Relaxed point defects in SrCaHf2O6 (P42mc)

Each is one defect in a periodic cell, named by the atoms that it adds and removes. Nearby atoms may have rearranged, and its site needn't be the most stable one. Unless it was free, the lattice is the bulk crystal's, which may come from another functional.

F in place of one O atom (Ca8FHf16O47Sr8, charge -1), loosely relaxed in r2SCAN+rVV10:
80
Lattice="-8.058 -8.058 0 8.058 -8.058 0 0 -8.058 8.072" pbc="T T T"
Hf -1.982 -14.075 0.047
Hf -1.982 -10.102 0.047
Hf 1.982 -14.114 0.063
Hf 1.982 -10.063 0.063
Hf 6.047 -10.09 0.069
Hf -2.011 -6.031 0.069
Hf 1.968 -5.825 0.06
Hf 1.968 -2.236 0.059
O -4.031 -10.433 0.24
O 4.027 -5.688 0.24
O 4.011 -10.347 0.321
O -5.744 -8.109 0.349
O 2.314 -8.01 0.349
O -4.047 -5.775 0.323
O -2.36 -8.069 0.407
O 5.699 -8.051 0.406
Sr 0.071 -16.152 1.895
Sr 0.071 -8.027 1.895
O 1.635 -13.82 2.047
O -1.694 -13.706 2.046
O -1.694 -10.472 2.046
O 1.635 -10.357 2.047
O 6.443 -10.415 2.048
Ca -4.108 -8.083 2.003
Ca 3.951 -8.035 2.003
O -1.615 -5.704 2.049
O -6.459 -10.136 2.099
O 1.599 -5.984 2.101
Sr -4.006 -12.089 2.194
Sr 4.093 -12.088 2.194
Ca 0.039 -12.088 2.417
Ca 0.167 -4.03 2.377
O -4.017 -14.373 3.601
O 4.061 -14.41 3.578
O -4.017 -9.804 3.601
O 4.061 -9.767 3.578
O -1.582 -16.106 3.79
O -1.581 -8.071 3.79
O 1.645 -16.08 3.871
O 1.645 -8.097 3.871
Hf -2.008 -18.097 4.074
Hf 2.041 -18.074 4.089
Hf -6.016 -14.162 4.09
Hf -2.042 -14.142 4.074
Hf 2.079 -14.097 4.108
Hf 2.079 -10.08 4.107
Hf -2.042 -10.035 4.073
Hf -2.008 -6.08 4.074
O -5.756 -12.089 4.216
O 2.493 -12.089 4.161
O 5.748 -12.089 4.29
O 0.013 -13.728 4.405
O -2.303 -12.088 4.412
O 0.013 -10.449 4.405
O 0.015 -18.434 4.49
O 0.015 -5.743 4.49
Sr 0.038 -16.053 5.949
Sr 0.038 -8.124 5.949
Ca -0.361 -12.088 6.002
Ca 0.032 -20.146 6.067
O -2.374 -17.799 6.078
O 2.403 -17.823 6.099
O -2.331 -14.472 6.086
O -5.655 -14.412 6.099
O 2.398 -14.425 6.08
O 5.685 -14.437 6.078
O 2.4 -9.754 6.079
O -2.331 -9.706 6.085
Sr -4.093 -12.089 6.248
Sr 4.146 -12.088 6.169
Ca -4.065 -16.161 6.501
Ca 3.994 -16.073 6.501
F 1.739 -12.089 6.827
O -1.708 -20.147 7.624
O 1.733 -20.146 7.682
O -1.946 -12.089 7.669
O -0.01 -22.563 7.81
O -0.009 -17.729 7.809
O -0.003 -14.3 7.759
O -0.003 -9.88 7.755

F in place of one O atom (Ca8FHf16O47Sr8, atomic moments summing to 0.5 μB), loosely relaxed in r2SCAN+rVV10:
80
Lattice="-8.058 -8.058 0 8.058 -8.058 0 0 -8.058 8.072" pbc="T T T"
Hf -1.995 -14.074 0.04
Hf 2.019 -14.13 0.046
Hf -1.998 -10.079 0.031
Hf 2.007 -10.113 0.032
Hf -6.042 -10.042 0.047
Hf -1.997 -6.034 0.032
Hf 2.007 -6.001 0.033
Hf -1.993 -2.038 0.043
O 4.037 -10.414 0.296
O 4.035 -5.694 0.293
O -4.027 -10.296 0.359
O 2.343 -8.056 0.364
O 5.681 -8.055 0.391
O -4.026 -5.817 0.362
O -2.13 -8.056 0.458
F -5.811 -8.058 1.107
Sr 0.039 -8.057 1.881
Sr -0.093 -16.105 1.951
O -1.679 -10.435 2.048
O 1.652 -10.38 2.039
Ca 4.021 -8.062 2.021
O -1.679 -5.678 2.049
O 1.652 -5.731 2.039
O -1.678 -13.773 2.054
O 1.635 -13.749 2.057
O -6.412 -10.434 2.059
O 6.372 -10.405 2.057
Ca -3.754 -8.057 2.088
Sr -4.052 -12.056 2.204
Sr 4.012 -12.113 2.205
Ca 0.01 -12.094 2.379
Ca 0.009 -4.02 2.378
O 4.021 -14.408 3.624
O -4.037 -9.765 3.627
O -4.047 -14.461 3.678
O 4.011 -9.713 3.686
O -1.686 -8.058 3.72
O -1.69 -16.116 3.838
O 1.52 -16.116 3.9
O 1.62 -8.057 3.877
Hf -2.038 -18.137 4.088
Hf 2.029 -18.089 4.062
Hf -6.051 -14.086 4.075
Hf -2.041 -14.094 4.084
Hf 2.03 -14.142 4.059
Hf 6.015 -14.106 4.087
Hf -2.043 -10.066 4.086
Hf 2.006 -10.087 4.076
O -5.706 -12.07 4.268
O -2.423 -12.084 4.302
O 2.351 -12.104 4.263
O 5.636 -12.09 4.306
O -0.02 -18.502 4.437
O -0.021 -13.732 4.434
O -0.023 -10.447 4.433
O -0.022 -5.672 4.436
Ca -4.1 -16.116 5.851
Sr -0.042 -16.116 5.948
Sr -0.034 -8.058 5.942
Ca 0.032 -20.124 6.126
O -2.375 -17.774 6.084
O 2.389 -17.837 6.084
O -2.375 -14.452 6.083
O 5.725 -14.484 6.083
O 2.385 -14.392 6.083
O -5.669 -14.298 6.053
Ca 0.032 -12.117 6.118
O 2.376 -9.874 6.055
O -2.328 -9.69 6.084
Sr -4.06 -12.109 6.238
Sr 3.994 -12.061 6.238
Ca 4.019 -16.116 6.402
O -1.762 -20.147 7.633
O -1.754 -12.08 7.636
O 1.779 -20.194 7.695
O 1.771 -12.035 7.696
O 0.017 -17.85 7.766
O 0.016 -14.383 7.768
O 0.012 -22.553 7.851
O 0.013 -9.654 7.87

F in place of one O atom (Ca16FHf32O95Sr16, charge +1), loosely relaxed in r2SCAN+rVV10:
160
Lattice="8.058 8.058 -8.072 8.058 -8.058 -8.072 -8.058 8.058 -8.072" pbc="T T T"
O 6.393 8.059 -20.454
Hf 6.01 6.061 -20.133
Hf 6.015 10.05 -20.129
O 5.706 4.029 -19.894
O 10.402 4.029 -19.89
O 8.052 5.705 -19.798
Sr 8.032 8.054 -18.302
Ca 8.04 4.028 -18.166
O 2.354 6.394 -18.137
O 5.706 6.402 -18.134
O 2.352 9.714 -18.131
O 5.721 9.712 -18.129
Sr 4.025 4.029 -17.963
Sr 4.025 12.087 -17.967
Ca 4.028 8.058 -17.749
O 1.737 4.029 -16.57
O 6.328 4.029 -16.577
O 9.783 4.029 -16.595
O 1.744 12.087 -16.571
O 8.064 1.623 -16.395
O 8.064 6.436 -16.394
Hf 1.992 2.04 -16.093
Hf 6.069 2.044 -16.097
Hf 10.044 2.07 -16.097
Hf 1.992 6.017 -16.093
Hf 6.069 6.014 -16.097
Hf 10.044 5.988 -16.097
Hf 1.991 10.099 -16.091
Hf 1.991 14.075 -16.091
O 4.032 2.344 -15.869
O 12.081 2.358 -15.871
O 4.032 5.714 -15.869
O 4.033 10.407 -15.873
O 2.356 0 -15.751
O 5.713 -0.002 -15.751
O 13.74 -0.006 -15.767
O 2.355 8.058 -15.751
O 5.713 8.06 -15.751
O 10.443 0.011 -15.719
Sr 0.006 -0.007 -14.258
Sr 0.006 8.065 -14.258
Sr 8.025 0.03 -14.239
Sr 8.025 8.028 -14.239
Ca 4.029 0 -14.106
Ca 12.137 0.035 -14.064
O -1.674 2.355 -14.097
O 1.666 2.362 -14.092
O 6.398 2.351 -14.096
O 9.718 2.365 -14.1
O -1.674 5.703 -14.097
O 1.666 5.696 -14.092
O 6.398 5.707 -14.096
O 9.719 5.693 -14.099
Ca 4.029 8.057 -14.106
O -1.675 10.419 -14.102
O 1.663 10.412 -14.093
O -1.675 13.754 -14.102
O 1.663 13.762 -14.092
Sr 4.029 4.029 -13.935
Sr 4.022 12.087 -13.931
Ca -0.006 4.029 -13.741
Ca 8.051 4.029 -13.705
Ca -0.001 12.087 -13.728
O 12.085 -1.738 -12.552
O 4.027 -1.736 -12.533
O 4.026 1.736 -12.534
O 12.087 1.76 -12.529
O 4.026 6.321 -12.534
O 4.027 9.793 -12.534
O 6.405 0.001 -12.356
O 9.707 -0.001 -12.383
O -1.665 8.057 -12.382
O 6.405 8.056 -12.356
O 1.639 0.004 -12.348
O 1.639 8.054 -12.347
Hf 2.038 -1.991 -12.053
Hf 6.015 -1.995 -12.06
Hf 10.104 -1.992 -12.061
Hf 2.041 1.994 -12.059
Hf 6.014 1.995 -12.056
Hf 10.096 1.993 -12.055
Hf -2.043 6.065 -12.056
Hf 2.041 6.064 -12.059
Hf 6.014 6.063 -12.056
Hf 2.038 10.049 -12.053
Hf -2.048 10.054 -12.061
Hf 6.015 10.053 -12.06
O 5.711 -4.029 -11.837
O 10.408 -4.03 -11.828
O -2.316 4.029 -11.798
O 2.346 4.029 -11.814
O 5.707 4.029 -11.834
O 10.398 4.028 -11.825
O 8.062 -2.358 -11.73
O -0.001 2.353 -11.724
O 8.056 2.353 -11.719
O -0.001 5.704 -11.724
O 8.056 5.704 -11.719
O -0.006 10.411 -11.726
Sr 8.065 -0.003 -10.219
Sr -0.026 8.062 -10.23
Ca 8.061 -4.03 -10.07
O 5.706 -1.67 -10.062
O 2.353 -1.647 -10.052
O 5.691 1.668 -10.061
Ca -0.083 4.028 -10.131
Ca 8.066 4.028 -10.067
O -5.706 6.401 -10.059
O -2.338 6.404 -10.057
O 5.691 6.39 -10.061
O -5.704 9.722 -10.065
O -2.352 9.713 -10.062
O 2.353 9.705 -10.052
O 5.706 9.727 -10.062
O 2.357 1.695 -10.039
O 2.357 6.363 -10.039
Sr 4.045 -4.029 -9.902
Sr 4.065 4.029 -9.919
Ca 4.058 -0.018 -9.742
Ca -4.03 8.058 -9.677
Ca 4.058 8.076 -9.742
F 1.699 4.029 -8.553
O 6.324 -4.029 -8.499
O -1.732 4.029 -8.506
O 6.325 4.029 -8.514
O 8.057 -6.418 -8.324
O 8.057 -1.639 -8.323
O 8.053 1.649 -8.331
O 0.023 1.672 -8.333
O 0.023 6.388 -8.331
O 8.053 6.409 -8.329
Hf 6.065 -6.015 -8.025
Hf 6.065 -2.043 -8.025
Hf 2.025 1.909 -7.992
Hf -1.988 2.043 -8.016
Hf 6.064 2.047 -8.026
Hf -1.988 6.015 -8.016
Hf 6.064 6.011 -8.026
Hf 2.025 6.149 -7.992
O 4.023 -2.358 -7.799
O 4.008 2.409 -7.821
O 4.008 5.649 -7.821
O -4.025 5.709 -7.801
O 5.681 0.006 -7.695
O 2.385 -0.011 -7.647
Ca 4.078 -0.036 -5.991
O -1.659 2.352 -6.023
O 1.672 2.402 -6.047
O -1.659 5.704 -6.023
O 1.673 5.654 -6.048
Sr 4.035 -4.029 -5.848
Sr 4.033 4.029 -5.849
Ca -0.017 4.029 -5.608
O 4.029 -1.762 -4.457
O 4.027 1.737 -4.48
O 1.649 0 -4.311
Hf 2.038 -1.994 -3.982
Hf 2.046 1.991 -3.989
O 0.004 2.358 -3.658
Sr 0.007 0.003 -2.146

F in place of one O atom (Ca8FHf16O47Sr8, charge +1), loosely relaxed in HSE06:
80
Lattice="-8.058 -8.058 0 8.058 -8.058 0 0 -8.058 8.072" pbc="T T T"
Hf -1.993 -14.067 0.041
Hf 1.991 -14.048 0.046
Hf -1.993 -10.106 0.042
Hf 1.991 -10.126 0.047
Hf -6.034 -9.964 0.079
Hf 2.024 -6.151 0.078
Hf -1.986 -6.014 0.052
Hf -1.985 -2.043 0.053
O -4.048 -10.462 0.246
O 4.01 -5.652 0.245
O 4.03 -10.411 0.264
O -4.028 -5.702 0.264
O -2.368 -8.062 0.374
O 2.385 -8.068 0.417
O 5.69 -8.053 0.374
O -5.672 -8.048 0.417
Sr -0.023 -16.077 1.909
Sr -0.023 -8.093 1.91
O -1.68 -13.76 2.042
O 1.672 -13.758 2.047
O -6.376 -10.45 2.029
O -1.68 -10.414 2.042
O 1.672 -10.416 2.048
O 6.379 -10.408 2.049
O -1.679 -5.708 2.048
O 1.68 -5.669 2.028
Ca 4.08 -8.102 2.076
Ca -3.979 -8.016 2.076
Sr -4.035 -12.087 2.217
Sr 4.032 -12.086 2.214
Ca -0.003 -12.087 2.397
Ca -0.013 -4.029 2.44
O -4.032 -14.385 3.607
O 4.027 -14.363 3.629
O -4.032 -9.79 3.608
O 4.027 -9.811 3.631
O -1.669 -16.117 3.767
O 1.645 -16.114 3.782
O -1.668 -8.058 3.768
O 1.643 -8.06 3.784
Hf -2.037 -18.11 4.087
Hf 2.042 -18.106 4.085
Hf -6.017 -14.127 4.085
Hf -2.049 -14.126 4.076
Hf 2.037 -14.121 4.089
Hf 6.021 -14.121 4.087
Hf 2.036 -10.053 4.089
Hf -2.049 -10.049 4.076
O -5.711 -12.087 4.315
O -2.324 -12.087 4.333
O 2.336 -12.087 4.32
O 5.727 -12.087 4.315
O 0.002 -18.473 4.412
O -0.005 -13.764 4.404
O -0.005 -10.412 4.406
O 0.002 -5.701 4.412
Sr -0.021 -16.117 5.915
Sr -0.02 -8.056 5.916
Ca -0.103 -12.089 5.996
Ca -0.002 -20.145 6.055
O -2.349 -17.777 6.083
O 2.349 -17.773 6.087
O -5.708 -14.46 6.086
O 5.709 -14.456 6.082
O -2.334 -14.447 6.08
O 2.347 -14.424 6.105
O 2.349 -9.753 6.107
O -2.333 -9.726 6.081
Sr -4.025 -12.086 6.247
Sr 4.059 -12.085 6.216
Ca -3.995 -16.093 6.396
Ca 4.063 -16.14 6.397
O -1.729 -20.144 7.622
O 1.729 -20.145 7.632
O -1.735 -12.087 7.635
F 1.687 -12.087 7.598
O 0.002 -22.539 7.829
O 0.002 -17.749 7.83
O 0.02 -14.454 7.825
O 0.02 -9.718 7.828

F in place of one O atom (Ca8FHf16O47Sr8, charge -1), relaxed in HSE06:
80
Lattice="-8.058 -8.058 0 8.058 -8.058 0 0 -8.058 8.072" pbc="T T T"
Hf -1.984 -14.076 0.047
Hf -1.984 -10.102 0.047
Hf 1.984 -14.11 0.063
Hf 1.984 -10.067 0.063
Hf 6.045 -10.091 0.071
Hf -2.013 -6.028 0.071
Hf 1.968 -5.838 0.06
Hf 1.968 -2.223 0.06
O -4.032 -10.428 0.24
O 4.026 -5.692 0.24
O 4.012 -10.349 0.321
O -5.742 -8.096 0.347
O 2.316 -8.023 0.348
O -4.046 -5.772 0.322
O -2.355 -8.068 0.407
O 5.704 -8.052 0.407
Sr 0.078 -16.15 1.901
Sr 0.078 -8.028 1.901
O 1.636 -13.822 2.049
O -1.694 -13.715 2.047
O -1.693 -10.463 2.047
O 1.636 -10.355 2.049
Ca -4.109 -8.08 2
Ca 3.949 -8.038 2.001
O 6.439 -10.411 2.05
O -6.451 -10.132 2.098
O 1.608 -5.988 2.098
O -1.62 -5.708 2.05
Sr -4.003 -12.089 2.19
Sr 4.095 -12.089 2.197
Ca 0.035 -12.089 2.411
Ca 0.165 -4.031 2.36
O -4.018 -14.377 3.603
O 4.06 -14.41 3.585
O -4.018 -9.8 3.602
O 4.06 -9.767 3.584
O -1.583 -16.107 3.792
O -1.583 -8.07 3.792
O 1.652 -16.081 3.876
O 1.653 -8.096 3.876
Hf -2.007 -18.097 4.074
Hf 2.039 -18.075 4.089
Hf -6.018 -14.16 4.089
Hf -2.041 -14.143 4.073
Hf 2.076 -14.095 4.111
Hf 2.077 -10.082 4.111
Hf -2.041 -10.034 4.073
Hf -2.007 -6.08 4.074
O -5.755 -12.089 4.202
O 2.49 -12.089 4.158
O 5.748 -12.089 4.292
O 0.011 -13.727 4.405
O -2.31 -12.088 4.406
O 0.011 -10.449 4.405
O 0.015 -18.441 4.484
O 0.015 -5.736 4.484
Sr 0.041 -16.056 5.949
Sr 0.04 -8.122 5.948
Ca -0.359 -12.087 5.999
Ca 0.029 -20.146 6.066
O -2.372 -17.801 6.08
O 2.401 -17.827 6.099
O -2.329 -14.467 6.087
O -5.657 -14.408 6.099
O 2.395 -14.427 6.08
O 5.686 -14.435 6.08
O 2.397 -9.751 6.08
O -2.329 -9.711 6.086
Sr -4.098 -12.089 6.247
Sr 4.147 -12.088 6.169
Ca -4.066 -16.161 6.496
Ca 3.992 -16.074 6.496
F 1.733 -12.089 6.839
O -1.71 -20.147 7.626
O 1.731 -20.147 7.684
O -1.946 -12.089 7.665
O -0.009 -22.558 7.811
O -0.009 -17.736 7.811
O -0.004 -14.301 7.759
O -0.004 -9.879 7.757
